Relaxed structures: P6/mmm YGa2(0001) on P-3m1 HfS2(0001)

3 cells of YGa2(0001) on 4 of HfS2(0001), with [01-10] along [11-20]; the film is strained by +0.7% and +0.7% in the plane and −0.7% along its normal. The learned potential PET-MAD placed the film on the substrate, for up to three pairs of terminations. DFT then relaxed up to 6 Å on each side of the interface, with the rest of the substrate held and the rest of the film rigid, and the same atoms of each slab alone.

The interface (18 Ga, 16 Hf, 32 S and 9 Y atoms), relaxed in r2SCAN+rVV10:
75
Lattice="7.2596 0 0 -3.6298 6.287 0 0 0 46.08" pbc="T T F"
S 1.813 1.04 6.805
S 5.443 1.04 6.805
S -0.002 4.183 6.805
S 3.628 4.183 6.805
Hf 1.81 3.13 8.24
Hf 5.439 3.13 8.24
Hf -0.005 6.273 8.24
Hf 3.624 6.273 8.24
S -0.003 2.088 9.675
S 3.626 2.088 9.675
S -1.818 5.232 9.675
S 1.812 5.232 9.675
S 1.815 1.048 12.686
S 5.445 1.048 12.686
S 0 4.191 12.686
S 3.63 4.191 12.686
Hf 0 0 14.122
Hf 3.63 0 14.122
Hf -1.815 3.143 14.122
Hf 1.815 3.143 14.122
S 0 2.096 15.558
S 3.63 2.096 15.558
S -1.815 5.239 15.558
S 1.815 5.239 15.558
S 1.815 1.048 18.571
S 5.445 1.048 18.571
S 0 4.191 18.571
S 3.63 4.191 18.571
Hf 0 0 20.007
Hf 3.63 0 20.007
Hf -1.815 3.143 20.007
Hf 1.815 3.143 20.007
S 0 2.096 21.443
S 3.63 2.096 21.443
S -1.815 5.239 21.443
S 1.815 5.239 21.443
S 1.808 1.058 24.391
S 5.442 1.054 24.39
S -0.01 4.197 24.392
S 3.628 4.194 24.387
Hf 3.625 0.007 25.804
Hf 1.83 3.169 25.8
Hf 5.416 3.159 25.806
Hf 3.626 6.264 25.799
S -0.001 2.097 27.213
S 3.603 2.086 27.394
S -1.795 5.242 27.393
S 1.8 5.271 27.396
Y 3.623 4.209 29.288
Y 3.617 0.023 29.404
Y -0.016 2.128 29.782
Ga 4.787 2.13 31.322
Ga 1.226 4.25 31.322
Ga -2.424 6.273 31.309
Ga 2.407 2.122 31.543
Ga 6.036 0.028 31.558
Ga -1.222 4.22 31.551
Y 3.616 0.026 33.501
Y -0.014 2.123 33.525
Y 3.617 4.216 33.501
Ga 1.196 0.026 35.506
Ga 6.036 0.026 35.491
Ga 2.406 2.122 35.491
Ga 4.826 2.122 35.506
Ga -1.224 4.218 35.491
Ga 1.196 4.217 35.506
Y 3.615 0.025 37.53
Y -0.014 2.121 37.53
Y 3.616 4.216 37.53
Ga 1.192 0.023 39.323
Ga 6.031 0.023 39.32
Ga 2.401 2.119 39.32
Ga 4.822 2.119 39.323
Ga -1.229 4.215 39.32
Ga 1.192 4.215 39.323

The strained slab of P6/mmm YGa2(0001) alone (18 Ga and 9 Y atoms), relaxed in r2SCAN+rVV10:
27
Lattice="7.2596 0 0 -3.6298 6.287 0 0 0 23.04" pbc="T T F"
Y 3.616 0.035 6.743
Y -0.014 2.129 6.743
Y 3.616 4.225 6.743
Ga 1.197 0.035 8.524
Ga 6.036 0.033 8.534
Ga 2.406 2.128 8.535
Ga 4.827 2.13 8.525
Ga -1.224 4.224 8.533
Ga 1.197 4.226 8.524
Y 3.617 0.034 10.61
Y -0.013 2.13 10.61
Y 3.617 4.225 10.61
Ga 1.197 0.034 12.565
Ga 6.037 0.034 12.55
Ga 2.408 2.13 12.55
Ga 4.827 2.13 12.565
Ga -1.222 4.226 12.55
Ga 1.197 4.225 12.565
Y 3.617 0.033 14.589
Y -0.013 2.129 14.589
Y 3.617 4.224 14.589
Ga 1.193 0.031 16.382
Ga 6.032 0.031 16.379
Ga 2.403 2.127 16.379
Ga 4.823 2.127 16.382
Ga -1.227 4.223 16.379
Ga 1.193 4.223 16.382

The interface (18 Ga, 16 Hf, 32 S and 9 Y atoms), relaxed in r2SCAN+rVV10:
75
Lattice="7.2596 0 0 -3.6298 6.287 0 0 0 46.08" pbc="T T F"
S 1.813 1.04 6.68
S 5.443 1.04 6.68
S -0.002 4.183 6.68
S 3.628 4.183 6.68
Hf 1.81 3.13 8.116
Hf 5.439 3.13 8.116
Hf -0.005 6.273 8.116
Hf 3.624 6.273 8.116
S -0.003 2.088 9.551
S 3.626 2.088 9.551
S -1.818 5.232 9.551
S 1.812 5.232 9.551
S 1.815 1.048 12.562
S 5.445 1.048 12.562
S 0 4.191 12.562
S 3.63 4.191 12.562
Hf 0 0 13.997
Hf 3.63 0 13.997
Hf -1.815 3.143 13.997
Hf 1.815 3.143 13.997
S 0 2.096 15.433
S 3.63 2.096 15.433
S -1.815 5.239 15.433
S 1.815 5.239 15.433
S 1.815 1.048 18.447
S 5.445 1.048 18.447
S 0 4.191 18.447
S 3.63 4.191 18.447
Hf 0 0 19.883
Hf 3.63 0 19.883
Hf -1.815 3.143 19.883
Hf 1.815 3.143 19.883
S 0 2.096 21.318
S 3.63 2.096 21.318
S -1.815 5.239 21.318
S 1.815 5.239 21.318
S 3.616 4.167 24.241
S 1.815 1.03 24.268
S 5.427 1.011 24.281
S -0.025 4.174 24.276
Hf 1.813 3.133 25.666
Hf 5.412 3.117 25.671
Hf 3.637 6.242 25.663
Hf -0.016 6.258 25.712
S -0.01 2.068 27.117
S 3.545 2.07 27.214
S -1.798 5.152 27.208
S 1.844 5.27 27.212
Ga 0.001 2.012 29.542
Ga 2.524 2.01 29.633
Ga 2.364 6.113 29.612
Ga -1.257 4.196 29.664
Ga 3.629 4.108 30.158
Ga 0 6.203 30.182
Y 1.14 0.023 31.533
Y 4.966 2.014 31.534
Y 1.154 3.995 31.536
Ga 3.629 4.106 33.332
Ga 0 6.202 33.315
Ga -0.001 2.008 33.486
Ga 2.428 2.008 33.675
Ga -1.214 4.113 33.672
Ga 2.415 6.194 33.675
Y 4.839 2.009 35.499
Y 1.209 4.104 35.499
Y -2.421 6.2 35.499
Ga -0.003 2.01 37.536
Ga 2.416 2.01 37.55
Ga -1.214 4.106 37.55
Ga 3.627 4.106 37.536
Ga -0.003 6.201 37.536
Ga 2.416 6.202 37.55
Y 4.832 2.009 39.419
Y 1.202 4.104 39.419
Y -2.428 6.2 39.419

The strained slab of P6/mmm YGa2(0001) alone (18 Ga and 9 Y atoms), relaxed in r2SCAN+rVV10:
27
Lattice="7.2596 0 0 -3.6298 6.287 0 0 0 23.04" pbc="T T F"
Ga -0.002 1.999 6.718
Ga 2.418 1.998 6.716
Ga -1.212 4.094 6.716
Ga 3.628 4.095 6.718
Ga -0.002 6.19 6.718
Ga 2.418 6.19 6.716
Y 4.838 1.999 8.44
Y 1.208 4.094 8.44
Y -2.422 6.19 8.44
Ga -0.002 1.997 10.522
Ga 2.419 2 10.512
Ga -1.211 4.096 10.512
Ga 3.628 4.093 10.521
Ga -0.002 6.189 10.522
Ga 2.419 6.191 10.512
Y 4.838 1.999 12.461
Y 1.209 4.095 12.461
Y -2.421 6.19 12.461
Ga -0.003 2 14.499
Ga 2.416 2 14.512
Ga -1.214 4.096 14.512
Ga 3.627 4.096 14.499
Ga -0.003 6.192 14.499
Ga 2.416 6.192 14.512
Y 4.831 1.999 16.382
Y 1.201 4.094 16.382
Y -2.429 6.19 16.382
